Relaxed structures: amorphous Sb39Si21Te40

A learned potential made each cell by melting and quenching, and DFT then relaxed it at 0 K.

A cell of the glass, with its volume free (Sb38Si21Te39), relaxed in r2SCAN+rVV10:
98
Lattice="14.9043 0 0 0 14.9043 0 0 0 14.9043" pbc="T T T"
Sb 2.267 10.062 0.337
Te 10.839 0.392 0.593
Te 1.289 13.133 0.819
Si 14.838 6.391 1.061
Te 14.636 8.908 1.059
Sb 5.852 9.045 1.286
Si 6.497 1.222 1.671
Te 10.923 6.484 1.768
Te 4.019 1.613 1.852
Sb 5.422 4.891 2.025
Sb 11.32 9.351 1.959
Te 8.769 10.646 2.133
Sb 3.885 13.097 2.152
Te 2.011 5.626 2.328
Te 13.34 3.258 2.45
Si 13.202 5.811 2.602
Te 7.149 13.923 2.725
Te 7.438 3.122 3.064
Te 6.733 7.13 3.2
Sb 14.857 14.077 3.236
Sb 1.102 3.087 3.287
Te 3.813 10.489 3.326
Te 12.6 12.349 3.294
Sb 0.228 11.339 4.056
Sb 4.686 2.098 4.661
Si 13.49 6.41 4.855
Te 10.732 9.453 4.962
Te 9.667 5.431 5.132
Sb 6.316 14.619 5.332
Te 0.425 8.018 5.443
Te 2.693 0.061 5.63
Te 8.977 0.542 5.618
Sb 11.819 2.718 5.57
Si 11.426 7.186 5.642
Te 7.2 11.394 5.653
Si 0.833 3.527 5.89
Sb 13.375 0.23 5.983
Sb 7.342 8.492 6.139
Si 13.654 4.489 6.161
Sb 4.3 11.417 6.414
Si 0.746 1.336 6.669
Sb 4.47 8.518 6.782
Te 0.801 11.868 6.863
Sb 2.615 5.049 7.029
Te 6.754 3.61 7.142
Sb 11.163 11.968 7.5
Sb 14.147 9.583 7.77
Sb 9.212 5.051 7.942
Te 11.742 7.259 8.22
Sb 8.281 12.137 8.19
Sb 10.868 2.653 8.271
Si 13.579 5.455 8.281
Sb 8.902 0.061 8.388
Sb 12.32 14.413 8.61
Si 0.905 6.016 8.821
Sb 6.388 1.427 8.896
Te 7.862 8.63 8.917
Sb 1.606 8.489 9.023
Si 5.381 9.266 9.126
Te 1.253 1.05 9.152
Sb 5.362 5.821 9.185
Te 4.815 11.715 9.29
Sb 3.565 3.521 9.352
Si 12.737 3.799 9.662
Sb 14.644 13.21 9.867
Sb 10.724 10.832 10.11
Si 14.749 2.815 10.377
Si 1.475 4.531 10.574
Te 7.573 5.068 10.838
Te 13.458 10.732 10.772
Si 7.437 2.552 11.03
Te 4.753 7.921 11.187
Sb 9.925 1.825 11.518
Sb 10.389 13.398 11.525
Te 7.474 13.144 11.59
Sb 11.26 4.543 11.689
Sb 1.51 8.015 11.843
Te 13.673 7.034 12.094
Te 13.782 14.331 12.435
Si 14.442 1.864 12.493
Te 1.639 10.7 12.546
Te 5.642 1.963 12.796
Sb 8.565 9.767 12.856
Sb 2.113 4.751 13.118
Te 1.771 1.983 13.649
Te 11.227 9.442 13.688
Sb 12.801 3.433 13.85
Si 14.558 5.405 13.804
Si 9.293 1.689 14.048
Sb 6.439 5.149 14.092
Si 7.1 13.317 14.104
Sb 11.092 12.532 14.233
Te 4.682 12.535 14.332
Si 7.199 0.753 14.389
Te 9.066 4.143 14.687
Te 7.951 7.588 14.687
Si 8.693 11.661 14.701
Te 3.809 7.578 14.888

A cell of the glass, with its volume free (Sb40Si21Te41), relaxed in r2SCAN+rVV10:
102
Lattice="15.0337 0 0 0 15.0337 0 0 0 15.0337" pbc="T T T"
Te 4.368 7.848 0.052
Te 1.695 4.618 0.742
Sb 2.039 11.434 0.724
Te 12.622 7.177 1.053
Si 13.707 9.469 1.19
Sb 9.183 13.727 1.318
Sb 6.212 14.495 1.296
Si 6.449 8.387 1.41
Te 1.08 8.892 1.431
Sb 4.07 3.305 1.723
Sb 12.143 1.409 1.758
Si 6.372 10.679 1.816
Sb 8.163 4.006 1.989
Sb 10.355 9.119 2.077
Sb 2.136 1.198 2.176
Te 0.582 12.895 2.64
Sb 10.936 3.812 2.905
Te 12.539 10.686 3.098
Te 8.496 11.313 3.099
Sb 15.013 2.727 3.313
Te 4.344 10.756 3.262
Te 6.991 1.967 3.569
Sb 3.106 13.907 3.619
Te 6.619 7.293 3.688
Te 10.981 14.633 3.651
Sb 3.789 7.49 4.192
Sb 3.936 4.564 4.29
Te 10.256 7.487 4.368
Te 0.304 6.714 4.521
Si 1.379 4.409 4.782
Sb 10.186 2.07 5.074
Te 14.271 0.76 5.259
Te 4.259 1.245 5.533
Sb 10.639 10.016 5.728
Te 6.607 13.07 5.657
Te 1.757 10.559 5.78
Sb 12.693 2.858 6.309
Sb 6.399 3.117 6.261
Sb 6.321 10.097 6.332
Sb 2.145 13.337 6.325
Sb 13.536 6.661 6.737
Sb 13.282 9.562 6.816
Te 12.475 12.865 6.815
Te 9.23 4.585 6.903
Te 4.719 7.23 6.91
Sb 9.053 14.036 6.913
Sb 2.072 1.311 7.305
Te 1.201 3.987 7.267
Si 4.643 13.321 7.322
Te 8.726 9.549 7.828
Si 2.638 10.268 8.109
Sb 7.533 1.139 8.192
Si 4.802 11.169 8.25
Si 2.851 8.004 8.482
Te 11.68 1.658 8.723
Sb 0.553 6.768 8.822
Si 5.391 14.895 8.948
Te 4.601 3.934 9.029
Si 10.131 3.667 9.073
Si 3.793 1.538 9.259
Sb 12.104 9.357 9.404
Sb 9.07 12.408 9.353
Sb 12 12.287 9.488
Te 7.342 6.546 9.801
Te 0.317 0.112 9.895
Te 11.447 5.697 9.89
Sb 1.169 11.275 9.994
Sb 13.917 4.335 10.493
Si 5.277 11.415 10.531
Sb 14.676 8.83 10.616
Si 6.456 4.376 10.732
Sb 8.43 2.681 10.907
Si 2.363 1.016 11.032
Si 5.61 13.726 11.019
Sb 3.354 7.756 11.074
Te 9.678 14.62 11.131
Si 5.937 7.865 11.392
Te 7.188 10.04 11.45
Sb 3.212 10.536 11.889
Te 1.879 3.345 11.954
Sb 12.337 2.445 12.073
Sb 13.709 14.888 12.316
Si 7.481 14.371 12.399
Te 3.513 14.284 12.482
Sb 14.5 6.337 12.612
Te 5.315 4.589 13.017
Te 11.426 9.835 13.007
Te 9.236 4.396 13.147
Sb 11.783 7.056 13.318
Te 0.293 11.689 13.441
Si 6.114 6.894 13.516
Te 8.378 12.38 13.737
Sb 6.342 1.177 13.991
Si 0.706 2.918 14.161
Te 13.368 3.854 14.339
Te 0.5 0.428 14.481
Si 13.168 10.958 14.455
Te 10.309 0.923 14.646
Si 8.425 2.63 14.794
Sb 5.746 12.101 14.781
Te 8.217 7.402 14.871
Te 12.135 13.133 14.996

A cell of the glass, with its volume free (Sb38Si21Te39), relaxed in r2SCAN+rVV10:
98
Lattice="14.6733 0 0 0 14.6733 0 0 0 14.6733" pbc="T T T"
Sb 1.049 7.523 0.155
Sb 12.063 13.304 0.341
Si 11.559 1.211 0.446
Te 10.192 5.048 0.494
Te 14.099 9.8 0.604
Te 2.032 0.004 0.959
Te 2.147 3.968 1.349
Si 12.292 6.217 1.383
Te 4.297 7.842 1.433
Si 14.479 3.047 1.817
Sb 7.081 7.439 2.024
Si 12.586 8.479 2.18
Te 10.577 10.063 2.459
Te 9.154 13.302 2.482
Te 5.404 14.605 2.664
Te 5.549 4.438 2.81
Sb 13.566 13.135 2.763
Te 11.208 1.91 2.878
Si 13.657 4.977 2.884
Sb 1.083 6.513 2.956
Te 2.692 10.74 3.066
Sb 0.448 0.892 3.172
Sb 6.681 9.941 3.501
Si 11.283 14.112 3.578
Te 9.747 6.822 3.669
Sb 3.569 2.762 3.961
Sb 7.638 0.59 4.219
Te 13.801 8.398 4.366
Sb 4.217 8.731 4.479
Sb 4.837 12.6 4.676
Te 9.253 4.299 4.861
Si 6.699 4.438 5.064
Sb 0.975 11.72 5.11
Te 12.995 4.75 5.328
Sb 10.986 10.46 5.264
Te 2.474 4.781 5.644
Sb 13.909 2.102 5.845
Te 2.601 13.965 5.8
Te 8.228 9.991 5.989
Sb 10.729 13.324 5.993
Te 5.838 2.347 6.122
Sb 6.185 6.699 6.274
Te 7.009 13.488 6.347
Sb 9.063 7.239 6.35
Te 4.52 10.312 6.995
Si 1.993 10.362 7.148
Te 9.741 1.633 7.161
Te 1.019 8.115 7.321
Te 13.286 13.143 7.256
Sb 1.621 2.653 7.407
Sb 12.305 1.888 8.306
Sb 12.539 8.77 8.357
Te 8.742 3.951 8.567
Te 4.519 4.155 9.12
Sb 12.242 4.671 9.067
Sb 6.528 6.17 9.09
Te 1.466 11.845 9.094
Sb 0.528 4.726 9.17
Te 9.853 11.974 9.164
Sb 3.965 0.419 9.481
Sb 12.614 11.515 9.528
Te 9.913 7.964 9.613
Te 7.227 0.491 9.724
Te 1.056 0.453 9.918
Sb 2.817 7.147 10.252
Sb 5.35 8.627 10.286
Sb 4.064 12.21 10.296
Sb 13.767 7.415 10.592
Si 8.349 2.563 10.656
Te 12.203 0.568 10.877
Sb 9.215 10.149 11.222
Si 4.692 3.749 11.636
Si 11.641 4.227 11.602
Te 1.141 9.032 11.611
Si 10.41 2.204 11.719
Si 0.955 4.008 11.692
Si 3.995 1.528 11.874
Sb 6.805 13.371 11.895
Si 1.657 1.769 11.995
Sb 7.181 4.103 12.412
Sb 10.091 6.214 12.431
Si 12.227 7.683 12.636
Sb 2.965 5.456 12.687
Te 6.1 7.509 12.83
Te 11.598 10.132 12.927
Te 3.016 12.514 12.871
Si 13.605 4.249 12.954
Te 14.031 13.37 13.003
Te 9.344 13.421 13.128
Si 9.646 1.241 13.723
Sb 5.296 0.27 13.77
Si 0.464 0.83 13.802
Sb 4.217 9.648 13.779
Si 13.526 6.34 14.093
Sb 8.118 8.962 14.365
Si 13.512 2.412 14.47
Sb 7.372 2.236 14.584
Te 6.404 11.214 14.599

A cell of the glass, with its volume free (Sb40Si21Te41), relaxed in r2SCAN+rVV10:
102
Lattice="15.0058 0 0 0 15.0058 0 0 0 15.0058" pbc="T T T"
Sb 11.648 0.668 0.417
Si 5.752 9.784 0.532
Te 12.2 8.7 0.572
Te 8.073 14.095 0.897
Sb 14.453 0.38 1.023
Si 13.393 6.477 0.986
Te 11.488 12.272 1.376
Sb 4.62 2.13 1.505
Te 6.077 5.022 1.458
Te 2.868 14.671 1.472
Si 11.865 4.827 1.739
Te 3.736 8.88 1.733
Te 0.192 11.358 1.909
Te 1.13 4.037 2.09
Te 7.854 9.471 2.066
Si 8.628 2.394 2.22
Sb 9.898 6.397 2.465
Si 13.656 9.435 2.498
Si 10.796 1.599 2.702
Te 0.085 7.357 2.67
Si 14.516 2.22 2.905
Sb 6.764 0.678 2.951
Si 8.104 4.539 2.978
Sb 9.241 12.713 3.035
Sb 13.496 13.327 3.051
Sb 3.297 11.366 3.166
Si 12.393 3.189 3.372
Sb 3.505 3.188 4.386
Si 6.9 9.908 4.4
Te 12.217 9.823 4.531
Te 5.726 12.109 4.485
Te 10.472 14.914 4.547
Sb 2.014 14.085 4.642
Te 5.622 7.767 4.851
Sb 0.901 1.735 5.148
Sb 2.573 5.8 5.309
Sb 1.989 9.953 5.428
Sb 7.495 4.717 5.523
Sb 5.898 2.263 5.659
Te 11.121 6.258 5.696
Sb 12.906 12.418 5.776
Sb 12.103 3.654 5.969
Sb 13.743 7.37 6.038
Te 8.881 10.103 5.992
Te 0.142 4.752 6.339
Sb 0.691 12.36 6.529
Te 13.58 0.382 6.712
Te 3.833 14.535 6.705
Sb 9.362 2.845 6.756
Si 5.083 8.023 7.316
Te 3.868 10.257 7.521
Te 3.897 5.859 7.816
Te 7.368 14.02 7.847
Sb 2.369 1.659 8.081
Sb 7.362 10.642 8.357
Sb 6.779 1.715 8.452
Te 11.629 10.763 8.47
Sb 1.131 8.332 8.818
Sb 0.322 14.734 8.843
Te 9.6 4.715 8.87
Sb 13.632 6.867 8.888
Te 6.884 7.965 9.084
Te 10.89 0.322 9.377
Si 9.517 11.353 9.754
Si 9.013 13.697 9.772
Te 0.472 10.866 9.922
Si 12.364 8.789 9.971
Te 1.242 4.307 10.13
Sb 4.358 1.175 10.158
Te 12.985 3.674 10.536
Te 4.051 13.372 10.545
Sb 8.838 2.962 10.942
Sb 14.215 1.104 11.297
Sb 2.262 7.369 11.326
Te 10.366 7.937 11.25
Si 13.881 9.712 11.495
Sb 4.091 9.643 11.801
Si 10.172 10.402 11.829
Te 7.971 14.448 11.948
Sb 3 3.35 11.984
Te 6.993 4.95 12.018
Sb 11.52 0.257 12.186
Si 11.224 2.913 12.244
Sb 6.671 11.914 12.27
Te 0.091 13.416 12.384
Te 12.361 11.415 12.604
Si 2.568 13.371 12.613
Sb 0.402 8.434 13.239
Te 5.954 8.244 13.498
Sb 0.91 1.846 13.648
Sb 14.072 5.835 13.554
Te 5.272 1.245 13.784
Te 8.878 10.99 13.85
Sb 2.795 11.107 13.919
Si 3.012 0.194 14.023
Te 3.193 5.445 14.09
Si 7.699 4.784 14.444
Sb 12.385 3.353 14.6
Si 0.989 4.342 14.569
Te 8.584 2.44 14.669
Te 9.316 6.658 14.663
Sb 5.286 12.29 14.815

A cell of the glass, with its volume free (Sb38Si21Te39), relaxed in r2SCAN+rVV10:
98
Lattice="14.9204 0 0 0 14.9204 0 0 0 14.9204" pbc="T T T"
Te 5.838 5.239 0.118
Sb 13.019 11.869 0.148
Te 4.582 12.234 0.188
Sb 8.23 1.619 0.368
Te 9.692 5.919 0.454
Te 9.183 10.237 0.777
Te 13.528 4.857 0.944
Sb 8.351 12.991 0.907
Si 2.531 3.248 1.338
Te 1.318 0.985 1.37
Te 2.154 7.153 1.36
Sb 0.34 10.438 1.429
Sb 12.841 14.59 1.435
Sb 5.074 2.861 1.932
Si 11.49 10.612 1.861
Si 0.287 5.864 2.516
Te 12.009 8.252 2.54
Sb 5.56 8.386 2.478
Te 10.266 14.089 2.707
Si 7.995 9.304 2.935
Si 9.948 5.611 2.986
Si 1.587 4.117 3.259
Sb 1.054 12.3 3.494
Te 8.706 3.479 3.606
Sb 12.284 4.561 3.637
Si 13.576 13.275 3.563
Si 11.563 12.044 3.675
Sb 0.146 2.012 3.806
Sb 4.688 10.811 3.805
Te 4.503 0.406 3.877
Te 5.459 4.698 4.108
Sb 7.47 11.6 4.068
Sb 9.739 7.892 4.324
Si 3.077 5.104 4.73
Sb 14.002 6.705 4.706
Te 2.579 7.575 5.039
Te 0.094 10.298 5.222
Sb 1.973 0.341 5.292
Te 10.739 11.122 5.831
Te 13.466 14.365 5.837
Sb 6.078 1.652 5.96
Si 9.319 3.491 6.102
Sb 8.009 14.371 6.171
Te 6.678 7.624 6.32
Sb 6.048 10.38 6.338
Te 10.225 1.159 6.411
Te 14.769 4.602 6.635
Te 11.145 5.1 6.551
Si 2.363 4.354 6.785
Sb 13.328 11.762 6.989
Si 2.461 2.059 7.164
Sb 4.065 7.854 7.445
Te 7.474 4.068 7.711
Sb 3.768 13.432 8.056
Sb 4.577 1.242 8.419
Te 0.445 1.679 8.649
Te 3.676 5.326 8.686
Sb 0.922 13.72 8.741
Te 8.666 9.81 8.823
Te 12.895 8.804 8.871
Te 7.35 13.779 8.865
Te 1.471 10.516 8.995
Sb 9.234 5.954 9.054
Te 11.32 13.129 9.196
Si 9.029 12.106 9.731
Te 11.695 2.462 9.921
Si 14.25 10.272 10.432
Sb 10.568 8.526 10.48
Sb 14.22 4.672 10.696
Te 5.028 8.931 10.79
Si 10.434 4.414 10.874
Si 3.223 10.694 10.898
Sb 4.38 13.019 10.864
Te 7.619 2.006 11.02
Si 12.678 12.016 11.07
Sb 2.419 1.671 11.237
Te 1.14 6.877 11.151
Te 7.388 6.222 11.301
Sb 1.685 13.855 11.535
Sb 10.607 0.419 11.68
Si 8.485 4.112 12.164
Te 12.128 5.783 12.197
Si 0.147 8.955 12.218
Te 8.746 12.324 12.203
Te 13.301 14.184 12.241
Sb 11.101 10.552 12.625
Te 0.204 2.721 12.707
Sb 4.332 4.28 12.838
Si 2.149 10.026 12.864
Sb 6.68 0.39 13.127
Sb 3.91 8.13 13.314
Sb 4.128 1.56 13.764
Te 13.341 8.642 13.964
Te 10.77 1.993 14.069
Sb 1.813 4.884 14.29
Si 8.104 4.123 14.505
Sb 1.849 12.032 14.469
Sb 5.792 9.704 14.785

A cell of the glass, with its volume free (Sb40Si21Te41), relaxed in r2SCAN+rVV10:
102
Lattice="15.0309 0 0 0 15.0309 0 0 0 15.0309" pbc="T T T"
Te 10.57 0.779 0.215
Si 8.288 3.92 0.426
Te 3.472 12.913 0.379
Sb 0.911 3.957 0.64
Si 4.797 4.951 0.722
Si 6.13 3.017 0.959
Si 6.371 6.641 1.221
Sb 13.333 2.897 1.311
Te 0.082 6.664 1.413
Si 5.719 8.874 1.616
Te 3.211 9.331 1.672
Sb 8.919 10.688 1.706
Te 12.121 12.619 1.696
Sb 15.009 12.921 1.912
Si 6.151 14.459 2.301
Te 10.375 8.143 2.406
Te 9.202 4.405 2.747
Si 3.515 5.292 2.669
Si 2.201 7.223 2.712
Te 8.526 13.765 2.765
Si 5.749 1.701 2.915
Si 2.026 3.525 3.01
Sb 4.373 12.775 3.186
Si 7.311 6.054 3.281
Sb 13.095 9.545 3.397
Sb 13.256 5.035 3.544
Te 13.774 0.731 3.708
Sb 6.89 9.952 3.711
Si 3.519 1.828 3.863
Sb 11.102 1.639 4.041
Te 2.36 14.596 3.997
Te 0.413 11.198 4.165
Sb 8.645 7.853 4.625
Si 0.409 4.006 4.652
Sb 5.206 5.318 4.699
Te 7.47 2.108 4.751
Sb 11.307 11.106 5.112
Sb 1.699 7.904 5.228
Te 13.408 7.559 5.36
Te 4.602 7.973 5.494
Sb 8.502 12.644 5.501
Sb 11.494 3.957 5.684
Sb 13.11 13.218 5.851
Sb 0.098 1.773 6.017
Te 5.691 13.454 6.044
Sb 10.586 14.658 6.144
Si 5.999 0.892 6.427
Te 3.863 2.27 6.404
Te 1.493 5.363 6.48
Te 13.054 2.68 7.629
Te 7.342 9.609 7.589
Sb 11.023 9.734 7.644
Sb 6.753 5.608 7.671
Sb 8.695 3.402 7.822
Te 2.236 11.299 8.045
Sb 13.83 9.176 8.114
Te 7.22 1.064 8.616
Sb 9.368 12.069 8.588
Sb 12.991 12.819 8.786
Te 12.984 6.605 8.908
Sb 10.801 14.621 9.025
Sb 2.911 13.81 9.08
Sb 8.343 7.53 9.229
Te 4.746 4.666 9.384
Te 2.278 7.643 9.443
Sb 5.142 10.106 9.475
Te 0.074 14.692 9.781
Te 5.952 12.771 10.061
Si 1.698 9.991 10.176
Te 9.715 4.399 10.283
Sb 14.273 10.406 10.847
Sb 8.468 11.131 11.201
Te 6.504 8.199 11.281
Sb 11.1 9.764 11.362
Sb 11.94 6.969 11.471
Te 12.409 1.739 11.557
Si 1.214 6.777 11.614
Te 0.422 4.392 11.66
Sb 9.576 2.02 11.79
Sb 6.276 5.126 11.803
Sb 3.235 13.37 11.896
Sb 2.952 3.157 12.082
Te 3.302 10.559 12.085
Te 6.248 2.14 12.151
Sb 0.243 13.255 12.305
Sb 12.101 12.94 12.419
Sb 14.302 8.171 12.68
Te 9.28 13.182 12.925
Si 4.167 5.092 13.431
Si 12.395 0.227 13.539
Te 2.842 7.209 13.505
Si 10.062 3.022 14.185
Te 11.167 9.405 14.19
Te 2.833 1.398 14.371
Si 5.37 1.493 14.4
Te 8.122 6.267 14.434
Te 14.719 0.388 14.453
Te 11.938 4.672 14.497
Si 12.64 11.44 14.539
Sb 6.001 14.014 14.763
Te 6.84 10.263 14.85
Te 0.084 10.891 14.877
